Relaxed structures from a DFT study of the reaction CH3* + H* → CH2* + H2(g) (elimination from an adsorbed fragment; the group's H leaves with the other site's H) at two bonded surface atoms (Ga-CH3 and N-H) on otherwise clean GaN(10-10)

They can include metastable forms and reference structures, such as a clean host or a free molecule. Learned potentials proposed many of the starting structures, and made any amorphous part.

A slab (CGa48H18N48), relaxed in r2SCAN+rVV10 with the first 48 atoms held:
115
Lattice="12.7076 0 0 0 10.3482 0 0 0 22.5" pbc="T T F"
H 0 4.658 6
H 3.177 4.658 6
H 6.354 4.658 6
H 9.531 4.658 6
H 0 9.832 6
H 3.177 9.832 6
H 6.354 9.832 6
H 9.531 9.832 6
H 0 2.281 6.529
H 3.177 2.281 6.529
H 6.354 2.281 6.529
H 9.531 2.281 6.529
H 0 7.455 6.529
H 3.177 7.455 6.529
H 6.354 7.455 6.529
H 9.531 7.455 6.529
Ga 0 0 7.483
Ga 3.177 0 7.483
Ga 6.354 0 7.483
Ga 9.531 0 7.483
N 0 1.949 7.483
N 3.177 1.949 7.483
N 6.354 1.949 7.483
N 9.531 1.949 7.483
Ga 0 5.174 7.483
Ga 3.177 5.174 7.483
Ga 6.354 5.174 7.483
Ga 9.531 5.174 7.483
N 0 7.123 7.483
N 3.177 7.123 7.483
N 6.354 7.123 7.483
N 9.531 7.123 7.483
Ga 1.589 2.587 8.4
Ga 4.765 2.587 8.4
Ga 7.942 2.587 8.4
Ga 11.119 2.587 8.4
N 1.589 4.536 8.4
N 4.765 4.536 8.4
N 7.942 4.536 8.4
N 11.119 4.536 8.4
Ga 1.589 7.761 8.4
Ga 4.765 7.761 8.4
Ga 7.942 7.761 8.4
Ga 11.119 7.761 8.4
N 1.589 9.71 8.4
N 4.765 9.71 8.4
N 7.942 9.71 8.4
N 11.119 9.71 8.4
N 1.596 1.927 10.214
N 4.765 1.928 10.214
N 7.935 1.927 10.214
N 11.119 1.923 10.22
Ga 4.765 5.128 10.247
Ga 11.119 5.129 10.247
N 1.592 7.098 10.228
N 4.766 7.093 10.217
N 7.939 7.098 10.228
N 11.119 7.098 10.222
Ga 1.585 10.316 10.236
Ga 4.765 10.322 10.229
Ga 7.946 10.316 10.237
Ga 11.119 10.31 10.248
Ga 1.593 5.128 10.252
Ga 7.937 5.129 10.252
Ga 0.005 2.58 11.105
Ga 3.194 2.609 11.127
Ga 6.337 2.609 11.127
Ga 9.525 2.58 11.105
Ga 3.188 7.729 11.118
Ga 6.343 7.729 11.118
Ga 0.001 7.763 11.106
Ga 9.53 7.763 11.107
N 3.189 9.669 11.147
N 6.341 9.669 11.147
N 0.001 4.518 11.161
N 3.182 4.545 11.177
N 6.348 4.545 11.177
N 9.53 4.518 11.161
N 0.004 9.699 11.169
N 9.527 9.699 11.169
N 3.138 1.912 12.934
N 6.393 1.912 12.934
Ga 3.084 0.011 12.972
Ga 6.447 0.011 12.972
N 9.537 1.905 13.001
N 12.701 1.904 13.001
N 0.003 7.077 12.995
N 6.302 7.092 13.05
N 9.527 7.077 12.995
Ga 0.007 5.128 13.083
Ga 3.244 5.063 13.142
Ga 6.287 5.063 13.142
Ga 9.524 5.128 13.082
N 3.229 7.092 13.05
Ga 9.535 10.308 13.099
Ga 12.704 10.308 13.099
Ga 1.593 2.735 13.617
Ga 7.938 2.735 13.617
Ga 11.119 2.733 13.634
Ga 1.595 7.877 13.635
Ga 7.936 7.877 13.635
Ga 11.119 7.89 13.635
Ga 4.765 7.973 13.73
N 4.765 4.323 13.939
N 1.593 4.527 13.892
N 7.937 4.527 13.893
N 11.119 4.524 13.887
N 1.597 9.673 13.893
N 7.934 9.673 13.893
N 11.119 9.68 13.902
N 4.766 9.897 13.923
Ga 4.765 2.418 13.991
C 4.765 0.58 15.047
H 3.877 0.451 15.671
H 5.653 0.451 15.672

A slab (CGa48H18N48), relaxed in r2SCAN+rVV10 with the first 48 atoms held:
115
Lattice="12.7076 0 0 0 10.3482 0 0 0 22.5" pbc="T T F"
H 0 4.658 6
H 3.177 4.658 6
H 6.354 4.658 6
H 9.531 4.658 6
H 0 9.832 6
H 3.177 9.832 6
H 6.354 9.832 6
H 9.531 9.832 6
H 0 2.281 6.529
H 3.177 2.281 6.529
H 6.354 2.281 6.529
H 9.531 2.281 6.529
H 0 7.455 6.529
H 3.177 7.455 6.529
H 6.354 7.455 6.529
H 9.531 7.455 6.529
Ga 0 0 7.483
Ga 3.177 0 7.483
Ga 6.354 0 7.483
Ga 9.531 0 7.483
N 0 1.949 7.483
N 3.177 1.949 7.483
N 6.354 1.949 7.483
N 9.531 1.949 7.483
Ga 0 5.174 7.483
Ga 3.177 5.174 7.483
Ga 6.354 5.174 7.483
Ga 9.531 5.174 7.483
N 0 7.123 7.483
N 3.177 7.123 7.483
N 6.354 7.123 7.483
N 9.531 7.123 7.483
Ga 1.589 2.587 8.4
Ga 4.765 2.587 8.4
Ga 7.942 2.587 8.4
Ga 11.119 2.587 8.4
N 1.589 4.536 8.4
N 4.765 4.536 8.4
N 7.942 4.536 8.4
N 11.119 4.536 8.4
Ga 1.589 7.761 8.4
Ga 4.765 7.761 8.4
Ga 7.942 7.761 8.4
Ga 11.119 7.761 8.4
N 1.589 9.71 8.4
N 4.765 9.71 8.4
N 7.942 9.71 8.4
N 11.119 9.71 8.4
N 1.598 1.931 10.225
N 4.765 1.924 10.216
N 7.933 1.931 10.225
N 11.119 1.924 10.222
Ga 1.59 5.128 10.246
Ga 4.765 5.136 10.24
Ga 7.941 5.128 10.246
Ga 11.119 5.13 10.249
N 1.587 7.093 10.218
N 4.765 7.098 10.218
N 7.944 7.093 10.218
N 11.119 7.096 10.221
Ga 1.587 10.316 10.242
Ga 4.765 10.311 10.241
Ga 7.944 10.316 10.242
Ga 11.119 10.307 10.246
Ga 0.005 2.584 11.107
Ga 3.2 2.581 11.138
Ga 6.33 2.581 11.137
Ga 9.526 2.584 11.107
Ga 0 7.759 11.106
Ga 3.173 7.764 11.098
Ga 6.357 7.764 11.098
Ga 9.53 7.759 11.106
N 0.002 4.52 11.168
N 3.186 4.522 11.17
N 6.345 4.522 11.17
N 9.528 4.52 11.168
N 0.001 9.695 11.162
N 3.174 9.696 11.151
N 6.356 9.696 11.151
N 9.53 9.695 11.162
N 0.001 1.903 12.998
N 3.188 1.902 12.991
N 6.343 1.902 12.991
N 9.53 1.903 12.998
N 0 7.072 12.998
N 3.168 7.081 12.982
N 6.363 7.081 12.982
N 9.531 7.072 12.998
Ga 0.003 5.125 13.094
Ga 3.153 5.128 13.056
Ga 6.378 5.129 13.056
Ga 9.528 5.125 13.094
Ga 3.164 10.3 13.065
Ga 6.366 10.3 13.065
Ga 9.533 10.305 13.086
Ga 12.706 10.305 13.086
Ga 1.601 2.708 13.633
Ga 7.93 2.708 13.633
Ga 11.119 2.721 13.636
Ga 1.585 7.901 13.629
Ga 4.765 7.891 13.619
Ga 7.946 7.901 13.629
Ga 11.119 7.894 13.634
N 1.594 4.503 13.903
N 7.936 4.503 13.903
N 11.119 4.512 13.898
N 4.765 4.597 13.88
N 1.586 9.689 13.892
N 4.765 9.689 13.863
N 7.945 9.689 13.892
N 11.119 9.685 13.89
Ga 4.765 2.418 13.972
C 4.765 3.911 15.193
H 3.865 4.081 15.782
H 5.665 4.081 15.782
